Relaxed structures: amorphous Ge33Se51Te16

A learned potential made each cell by melting and quenching, and DFT then relaxed it at 0 K.

A cell of the glass, with its volume free (Ge33Se51Te16), relaxed in r2SCAN+rVV10:
100
Lattice="14.5406 0 0 0 14.5406 0 0 0 14.5406" pbc="T T T"
Te 11.633 10.84 0.048
Se 8.771 13.974 0.214
Ge 10.009 8.858 0.27
Ge 4.275 7.074 0.361
Te 9.809 4.117 0.681
Se 13.638 5.226 1.088
Te 4.774 9.534 1.085
Ge 12.221 3.323 1.17
Se 2.261 9.773 1.43
Se 1.168 2.385 1.467
Ge 3.285 1.164 1.834
Te 8.367 2.278 2.134
Se 3.093 6.07 2.22
Se 13.571 13.364 2.261
Se 2.877 13.45 2.423
Se 8.5 11.25 2.522
Te 10.443 7.912 2.658
Ge 14.147 1.025 2.9
Se 6.434 14.253 2.933
Ge 2.029 8.033 3.034
Se 14.179 8.143 3.113
Se 12.275 2.362 3.337
Se 4.182 2.664 3.437
Se 7.715 4.537 3.424
Ge 13.635 5.829 3.421
Te 6.725 7.361 3.541
Ge 8.532 9.23 3.822
Ge 7.46 12.517 4.214
Ge 5.361 0.994 4.627
Se 0.907 4.915 4.644
Ge 13.44 12.724 4.579
Te 11.37 5.494 4.741
Ge 2.197 13.829 4.666
Se 0.85 1.221 4.889
Se 11.843 11.013 4.888
Se 5.675 11.153 5.042
Se 2.909 8.534 5.217
Se 1.02 11.897 5.333
Ge 4.951 7.357 5.455
Ge 6.906 4.273 5.643
Se 8.807 13.739 5.699
Se 4.664 5.043 5.965
Se 12.52 14.368 6.005
Se 9.08 9.573 6.12
Se 6.865 1.946 6.174
Se 3.983 14.327 6.159
Ge 10.854 12.654 6.347
Se 13.975 7.847 6.726
Ge 14.504 5.51 6.779
Ge 6.844 10.103 6.797
Te 12.334 4.094 6.932
Se 8.461 5.274 7.177
Se 5.663 8.225 7.567
Se 9.672 1.749 8.087
Te 1.886 2.327 8.118
Te 2.998 11.332 8.422
Te 1.838 5.075 8.526
Se 6.822 11.604 8.636
Te 10.873 12.072 8.821
Ge 1.996 13.891 8.82
Ge 8.282 3.596 8.872
Ge 13.992 8.131 9.057
Se 5.977 3.251 9.312
Se 13.787 10.486 9.34
Te 9.297 8.453 9.822
Ge 8.887 13.65 9.788
Ge 10.822 2.144 10.136
Se 12.935 3.215 10.123
Se 1.559 7.822 10.125
Se 14.451 13.986 10.147
Ge 0.303 1.763 10.16
Te 5.599 5.65 10.16
Se 12.419 6.798 10.22
Ge 1.485 10.182 10.173
Ge 7.464 10.187 10.48
Te 4.033 0.045 10.556
Se 9.486 4.007 10.904
Ge 4.359 11.681 10.955
Se 10.746 0.129 11.389
Ge 11.288 8.451 11.523
Se 5.685 8.977 11.455
Se 8.598 11.903 11.806
Se 7.043 0.964 11.911
Se 1.463 2.8 12.074
Se 12.361 10.503 12.113
Se 2.294 10.963 12.205
Ge 4.465 4.739 12.455
Ge 7.552 7.402 12.502
Se 3.106 6.829 12.89
Ge 7.18 13.501 13.107
Ge 3.618 14.337 13.094
Ge 9.214 1.4 13.153
Se 10.85 7.107 13.428
Se 1.334 13.822 13.674
Ge 0.518 1.509 13.795
Se 5.064 12.484 13.763
Se 12.688 1.62 14.014
Se 7.788 9.3 14.191
Se 4.468 1.623 14.395
Te 6.346 5.591 14.405

A cell of the glass, with its volume free (Ge33Se51Te16), relaxed in r2SCAN+rVV10:
100
Lattice="14.7197 0 0 0 14.7197 0 0 0 14.7197" pbc="T T T"
Se 10.044 0.507 0.023
Te 14.04 9.842 0.07
Te 11.233 7.652 0.241
Ge 1.56 5.196 0.336
Te 1.713 11.076 0.533
Ge 10.502 12.918 0.566
Ge 4.735 3.66 0.739
Se 1.954 7.515 0.855
Se 4.179 1.506 1.59
Se 8.358 12.449 1.688
Ge 7.985 10.064 1.764
Te 10.584 3.912 1.959
Se 5.635 9.719 2.048
Se 0.984 3.874 2.206
Ge 7.894 4.177 2.228
Se 4.654 5.394 2.333
Te 12.221 12.69 2.446
Se 7.759 6.592 2.469
Ge 10.232 6.812 2.647
Ge 1.025 7.967 3.051
Se 13.358 7.518 3.406
Se 9.477 9.279 3.359
Te 1.31 10.53 3.399
Se 12.596 1.354 3.579
Ge 2.735 4.744 3.55
Ge 4.968 1.971 3.757
Se 7.281 2.609 3.889
Ge 9.99 11.957 3.851
Te 5.021 12.636 3.863
Ge 11.775 3.56 4.305
Te 1.335 14.339 4.291
Se 2.181 6.722 4.715
Te 8.758 14.265 4.907
Se 13.749 4.727 5.139
Se 5.247 0.12 5.215
Se 3.419 3.172 5.151
Ge 10.897 0.652 5.422
Ge 14.077 0.798 5.444
Ge 12.932 8.25 5.673
Se 11.943 10.485 5.82
Se 10.282 2.88 5.997
Ge 1.27 9.778 6.07
Ge 4.082 11.952 6.242
Se 10.957 7.092 6.388
Ge 2.084 13.384 6.607
Se 8.036 10.11 6.74
Se 12.536 14.17 6.683
Se 3.641 9.703 6.797
Te 14.23 2.975 6.917
Ge 10.257 9.306 7.037
Se 14.639 8.072 7.3
Se 3.807 6.047 7.472
Te 0.288 11.785 7.473
Se 5.956 2.851 7.635
Se 5.911 12.76 7.594
Te 2.641 0.613 8.225
Se 7.692 6.224 8.154
Ge 5.651 5.032 8.551
Se 8.901 0.691 8.804
Te 11.142 4.355 9.166
Ge 8.019 10.109 9.159
Ge 4.533 13.862 9.204
Se 10.314 9.518 9.404
Ge 7.039 1.938 9.511
Ge 3.036 6.223 9.723
Se 6.141 8.846 9.942
Ge 8.876 5.244 9.97
Se 1.034 5.017 10.139
Se 2.553 8.498 10.203
Se 3.581 12.093 10.43
Se 0.391 13.458 10.454
Se 11.42 13.67 10.502
Se 7.69 11.976 10.609
Se 5.604 0.55 10.83
Se 4.9 5.163 10.788
Te 14.023 11.162 10.897
Ge 9.92 0.699 10.968
Ge 5.59 10.904 11.021
Te 12.719 7.494 11.1
Se 13.601 2.166 11.198
Ge 11.295 2.792 11.218
Se 7.708 3.522 11.169
Ge 13.345 14.568 11.549
Se 8.946 6.956 11.642
Ge 0.215 6.418 11.91
Se 1.922 8.016 12.431
Ge 11.011 6.362 12.748
Te 8.268 0.184 12.96
Se 10.922 4.01 13.238
Se 4.68 10.876 13.222
Ge 13.091 11.708 13.302
Se 10.692 11.511 13.393
Se 3.206 4.083 13.701
Se 14.329 5.049 13.751
Se 5.392 6.985 13.857
Se 13.618 13.967 13.852
Se 8.204 9.246 14.233
Ge 7.785 6.526 14.437
Ge 5.799 9.19 14.412
Se 7.013 3.635 14.715

A cell of the glass, with its volume free (Ge33Se51Te16), relaxed in r2SCAN+rVV10:
100
Lattice="14.5433 0 0 0 14.5433 0 0 0 14.5433" pbc="T T T"
Se 3.856 1.076 0.43
Se 9.687 9.317 0.715
Se 4.529 10.104 0.71
Ge 11.874 5.58 0.784
Ge 0.741 6.468 1.142
Ge 3.251 8.223 1.498
Se 12.266 3.349 1.572
Ge 6.447 6.379 1.788
Se 9.82 13.011 1.775
Se 6.05 4.001 1.919
Se 6.393 12.957 1.904
Se 13.701 13.976 2.038
Se 1.082 8.561 2.32
Ge 4.775 0.096 2.374
Ge 4.576 11.631 2.654
Se 1.235 4.709 2.754
Se 12.481 6.764 2.787
Ge 11.852 12.856 3.011
Se 2.888 13.22 2.953
Se 4.509 7.066 3.055
Ge 13.461 4.603 3.178
Se 12.338 10.56 3.356
Te 8.37 6.587 3.562
Ge 7.505 4.134 3.814
Se 8.983 2.235 3.861
Se 5.214 1.494 4.262
Te 10.09 9.998 4.412
Se 5.185 10.317 4.531
Se 1.196 10.626 4.833
Se 11.055 14.128 4.854
Ge 7.408 0.863 5.083
Se 7.596 13.036 5.202
Se 0.405 0.149 5.303
Se 12.816 3.816 5.293
Se 0.541 7.074 5.887
Ge 3.288 10.571 5.929
Se 6.739 4.023 6.083
Ge 0.946 12.574 6.206
Te 5.172 6.031 6.333
Ge 12.857 14.22 6.349
Se 1.784 3.409 6.397
Ge 14.476 4.888 6.595
Te 11.367 8.913 6.721
Te 10.016 6.555 7.113
Se 3.135 12.62 7.145
Se 7.848 1.29 7.398
Se 3.627 8.734 7.444
Se 13.474 12.156 7.372
Ge 8.07 13.468 7.521
Te 7.339 9.524 7.577
Ge 3.405 4.607 7.653
Se 12.124 1.34 7.901
Ge 1.475 7.766 7.96
Se 10.119 12.453 8.263
Se 13.402 4.895 8.69
Se 4.644 2.93 8.799
Ge 8.326 7.51 8.894
Se 6.37 13.026 9.098
Se 6.788 5.73 9.292
Se 2.411 6.008 9.319
Ge 12.228 8.208 9.372
Ge 11.1 14.307 9.387
Ge 0.569 3.369 9.534
Te 0.226 9.316 9.624
Ge 6.114 10.681 9.579
Se 1.78 0.294 9.715
Ge 3.582 10.761 9.97
Se 9.316 0.913 10.52
Te 10.469 3.97 10.495
Ge 3.369 1.915 10.56
Se 11.041 9.877 10.769
Se 12.768 13.308 10.763
Ge 9.107 8.497 11.106
Ge 14.462 0.387 11.267
Se 5.408 0.847 11.336
Te 7.948 4.631 11.313
Te 11.529 6.409 11.347
Se 13.733 2.615 11.462
Se 3.845 8.691 11.62
Se 7.197 9.886 11.598
Ge 1.401 7.921 12.047
Te 4.108 12.587 12.135
Te 2.369 3.429 12.457
Se 8.894 12.384 12.659
Ge 9.512 0.129 12.804
Te 4.903 4.318 13.114
Ge 3.135 10.482 13.062
Se 0.891 9.993 13.339
Se 0.652 14.035 13.341
Ge 5.598 1.849 13.496
Te 13.67 6.251 13.56
Ge 8.809 7.796 13.59
Se 11.541 0.936 13.752
Se 12.463 11.453 13.912
Se 6.456 7.394 14.156
Se 2.762 6.729 14.261
Ge 13.048 13.704 14.32
Te 8.016 1.6 14.409
Te 9.529 5.394 14.359
Ge 10.181 11.533 14.486

A cell of the glass, with its volume free (Ge33Se51Te16), relaxed in r2SCAN+rVV10:
100
Lattice="14.4796 0 0 0 14.4796 0 0 0 14.4796" pbc="T T T"
Ge 14.323 8.874 0.676
Se 3.034 10.914 0.777
Se 7.093 11.081 0.816
Se 12.355 7.516 0.901
Te 10.041 3.527 1.072
Ge 6.807 13.397 1.174
Se 6.536 4.141 1.667
Te 12.43 0.196 1.914
Te 4.51 7.797 2.028
Te 10.399 10.851 2.188
Se 1.642 2.155 2.344
Ge 12.722 12.05 2.322
Se 4.772 13.868 2.384
Se 14.202 5.199 2.819
Se 0.891 8.92 2.824
Se 8.364 14.224 2.815
Te 10.295 5.622 2.95
Ge 7.658 5.626 3.249
Te 6.909 8.162 3.267
Ge 0.052 0.656 3.385
Se 1.232 13.127 3.838
Ge 14.173 7.226 4.019
Ge 0.954 3.594 4.1
Ge 6.388 14.142 4.105
Ge 13.934 11.492 4.475
Se 12.05 8.039 4.653
Se 9.745 11.008 4.655
Se 2.941 4.398 5.092
Se 7.101 4.409 5.239
Se 14.064 2.063 5.292
Te 9.577 0.837 5.619
Se 5.767 1.43 5.661
Se 3.368 10.901 5.659
Se 6.635 12.347 5.679
Se 12.829 13.35 5.729
Ge 10.543 12.886 5.854
Te 8.901 7.905 6.022
Se 3.652 0.411 6.144
Se 0.687 7.425 6.188
Se 4.534 7.305 6.27
Se 10.832 4.442 6.747
Ge 8.682 5.403 6.725
Ge 4.515 12.742 6.716
Ge 0.927 10.908 6.995
Ge 2.404 5.717 7.068
Ge 12.598 7.664 7.131
Ge 3.933 9.341 7.431
Ge 7.685 0.423 7.475
Ge 6.695 7.673 7.471
Se 12.749 10.192 7.545
Se 9.406 12.151 7.859
Se 1.075 13.265 7.911
Se 11.844 0.973 8.175
Se 6.022 9.68 8.538
Ge 10.525 2.906 8.559
Se 7.402 5.773 8.721
Se 8.195 2.605 8.761
Se 0.741 2.698 8.823
Se 2.052 9.372 8.767
Ge 10.996 10.788 9.01
Se 4.715 12.509 9.064
Se 9.737 8.877 9.715
Ge 2.439 12.995 9.791
Ge 13.196 1.964 9.863
Te 4.3 3.984 9.917
Se 0.812 6.169 10.221
Se 11.676 3.682 10.506
Ge 1.748 4.007 10.553
Se 11.87 12.047 10.821
Se 3.065 0.561 10.865
Te 7.649 0.21 10.999
Te 7.72 11.973 11.048
Se 13.262 8.926 11.336
Te 1.357 11.376 11.489
Se 13.579 0.408 11.616
Ge 10.948 8.546 11.739
Se 7.593 3.927 12.116
Ge 14.351 6.996 12.218
Ge 1.258 0.991 12.333
Se 10.556 6.276 12.292
Ge 9.987 11.987 12.306
Ge 5.208 3.796 12.383
Se 5.239 9.052 12.518
Se 4.758 12.809 12.746
Se 1.304 3.352 12.807
Se 4.027 5.578 13.448
Se 9.996 9.874 13.442
Ge 2.52 12.461 13.519
Ge 12.548 5.989 13.559
Se 1.473 7.922 13.699
Te 7.603 0.708 13.797
Se 10.102 13.718 13.869
Ge 5.088 10.855 14.033
Te 4.882 1.868 14.051
Se 7.855 7.12 14.08
Ge 5.474 7.325 14.137
Te 12.515 3.466 14.247
Ge 7.944 4.782 14.321
Se 1.472 14.387 14.424
Te 13.677 11.279 14.456

A cell of the glass, with its volume free (Ge33Se51Te16), relaxed in r2SCAN+rVV10:
100
Lattice="14.6032 0 0 0 14.6032 0 0 0 14.6032" pbc="T T T"
Se 7.805 2.691 0.043
Ge 2.605 2.949 0.149
Se 5.669 8.687 0.241
Ge 9.347 4.426 0.367
Se 8.14 13.644 0.544
Ge 10.398 12.835 0.627
Te 11.923 0.322 0.922
Se 5.418 5.183 0.967
Te 9.656 8.948 1.307
Se 2.036 7.456 1.393
Ge 4.404 7.238 1.646
Ge 8.327 1.066 1.755
Ge 11.242 6.922 1.855
Ge 10.873 11.005 2.307
Te 0.563 0.067 2.408
Se 3.115 3.394 2.411
Se 13.845 3.833 2.475
Se 13.265 10.836 2.459
Se 9.812 5.151 2.596
Te 3.038 13.542 2.556
Se 6.135 11.859 2.95
Te 10.502 1.173 3.114
Se 6.474 1.391 3.211
Ge 1.095 2.493 3.263
Se 12.774 7.387 3.648
Ge 2.214 7.968 3.698
Se 4.556 7.623 3.993
Se 1.74 10.289 3.97
Ge 6.008 13.919 4.19
Ge 13.487 5.218 4.343
Se 10.427 11.146 4.644
Ge 12.774 11.263 4.761
Se 1.306 5.94 4.897
Se 3.789 14.212 4.946
Se 7.691 9.033 5.194
Ge 6.416 11.017 5.175
Se 13.282 13.463 5.4
Se 1.331 2.533 5.566
Ge 13.508 1.915 5.71
Te 9.701 6.38 5.693
Se 7.504 13.158 5.952
Te 7.386 4.48 6.108
Se 12.647 4.232 6.26
Ge 1.198 10.293 6.295
Se 13.493 9.741 6.463
Te 4.737 3.47 6.695
Se 4.638 10.954 6.674
Ge 1.22 6.69 7.206
Se 1.754 12.387 7.279
Se 2.548 8.627 7.371
Se 4.888 1.044 7.595
Ge 7.809 8.87 7.59
Ge 14.134 13.254 7.611
Te 10.175 7.916 7.884
Ge 5.855 12.746 7.936
Se 10.28 2.146 7.951
Se 13.702 6.99 8.232
Te 13.892 1.118 8.313
Ge 8.229 3.368 8.284
Se 6.05 7.471 8.435
Se 10.648 12.876 8.425
Se 2.184 5.061 8.64
Se 7.771 11.063 8.744
Ge 6.565 1.747 9.157
Ge 10.036 0.318 9.467
Ge 12.718 12.262 9.466
Ge 0.369 5.946 9.947
Se 7.758 14.46 10.011
Te 12.185 9.748 10.164
Te 8.941 4.833 10.317
Ge 7.161 6.734 10.411
Se 4.363 10.037 10.544
Se 3.854 13.739 10.464
Se 1.819 1.947 10.631
Se 1.15 11.279 10.597
Ge 6.712 10.268 10.79
Se 5.576 2.796 11.027
Se 13.669 4.329 11.077
Se 8.287 8.61 11.413
Ge 14.435 9.434 11.42
Se 11.255 0.781 11.486
Ge 3.872 1.251 11.624
Se 1.152 7.486 11.58
Ge 12.347 13.279 11.725
Se 5.317 6.239 11.814
Ge 4.413 11.975 11.96
Ge 0.94 3.427 12.247
Se 6.738 11.913 12.501
Ge 0.926 11.861 12.892
Te 10.85 11.52 13.013
Se 14.3 13.898 13.002
Se 2.649 4.788 13.226
Se 8.73 6.368 13.7
Se 14.42 9.947 13.748
Te 11.605 3.797 13.918
Ge 6.373 6.596 13.91
Se 3.074 11.858 13.935
Te 4.127 0.942 14.184
Te 12.498 6.381 14.201
Se 0.339 2.32 14.267

A cell of the glass, with its volume free (Ge33Se51Te16), relaxed in r2SCAN+rVV10:
100
Lattice="14.6225 0 0 0 14.6225 0 0 0 14.6225" pbc="T T T"
Te 8.965 7.388 0.016
Te 1.014 0 0.154
Se 6.424 10.475 0.645
Se 10.042 11.17 0.694
Ge 5.259 5.04 0.915
Te 9.579 0.704 1.347
Se 13.85 5.049 1.263
Se 0.665 8.828 1.426
Se 10.153 4.62 2.199
Te 6.492 6.807 2.279
Ge 13.986 7.098 2.41
Ge 4.396 3.614 2.737
Se 12.563 12.612 2.689
Te 1.88 2.941 2.773
Se 11.836 8.007 2.829
Te 8.491 13.452 3.01
Ge 10.653 2.387 3.058
Se 5.963 1.858 3.258
Ge 1.085 12.471 3.279
Se 3.669 12.887 3.329
Se 12.978 2.065 3.375
Ge 7.775 4.809 3.673
Se 3.869 8.794 3.73
Ge 1.481 8.925 3.685
Ge 10.873 6.176 3.992
Ge 10.687 12.481 4.221
Ge 13.105 14.425 4.194
Se 0.596 6.83 4.404
Ge 4.4 10.985 4.366
Se 6.797 10.78 4.637
Se 4.391 4.996 4.701
Se 0.677 14.315 4.937
Se 0.835 10.691 5.04
Se 9.489 2.36 5.11
Te 8.733 6.897 5.13
Ge 2.537 3.547 5.207
Se 10.096 10.41 5.3
Se 12.449 5.17 5.448
Ge 5.634 1.746 5.626
Se 6.402 14.134 5.803
Se 11.504 13.938 5.874
Se 3.354 1.51 6.216
Ge 11.167 3.41 6.445
Se 6.624 3.51 6.947
Se 1.168 4.384 6.912
Se 3.968 11.338 6.869
Se 12.959 1.941 7.027
Se 2.493 7.136 7.041
Ge 6.331 10.695 6.977
Ge 10.956 10.198 7.555
Se 6.047 8.474 7.746
Ge 3.731 8.992 7.725
Se 13.052 9.064 7.727
Ge 7.068 14.112 8.045
Se 10.029 4.309 8.329
Se 9.26 8.711 8.322
Se 0.783 12.14 8.262
Se 9.159 0.509 8.378
Ge 8.28 2.711 8.514
Ge 2.922 3.35 8.482
Se 7.625 11.864 8.566
Se 11.405 11.999 9.044
Se 5.213 0.503 9.108
Ge 13.523 10.929 9.119
Ge 13.617 2.421 9.242
Ge 1.167 7.344 9.175
Te 1.306 1.362 9.37
Se 13.367 4.756 9.662
Se 2.957 9.156 10.05
Ge 1.735 11.289 10.236
Se 2.407 5.399 10.324
Te 5.618 6.266 10.617
Se 12.197 1.211 10.711
Ge 9.317 8.507 10.715
Se 7.844 2.873 10.866
Te 8.337 6.117 10.903
Se 3.374 12.781 10.999
Ge 6.021 1.381 11.163
Se 11.543 7.857 11.19
Ge 0.352 4.869 11.401
Se 14.348 10.696 11.364
Se 4.043 2.494 11.845
Se 8.357 10.404 11.8
Ge 5.048 4.567 12.525
Se 14.542 6.829 12.607
Ge 12.974 2.2 12.736
Se 0.594 2.986 12.817
Te 6.987 14.244 12.822
Se 11.494 4.075 13.061
Ge 3.623 12.015 13.272
Ge 11.286 7.866 13.604
Te 4.653 9.622 13.682
Se 6.814 4.021 14.028
Se 3.475 5.551 14.04
Ge 12.768 5.895 13.951
Te 12.076 10.326 14.043
Ge 8.429 9.859 14.125
Te 12.894 0.282 14.525
Te 1.353 11.894 14.508
Te 4.894 13.921 14.513
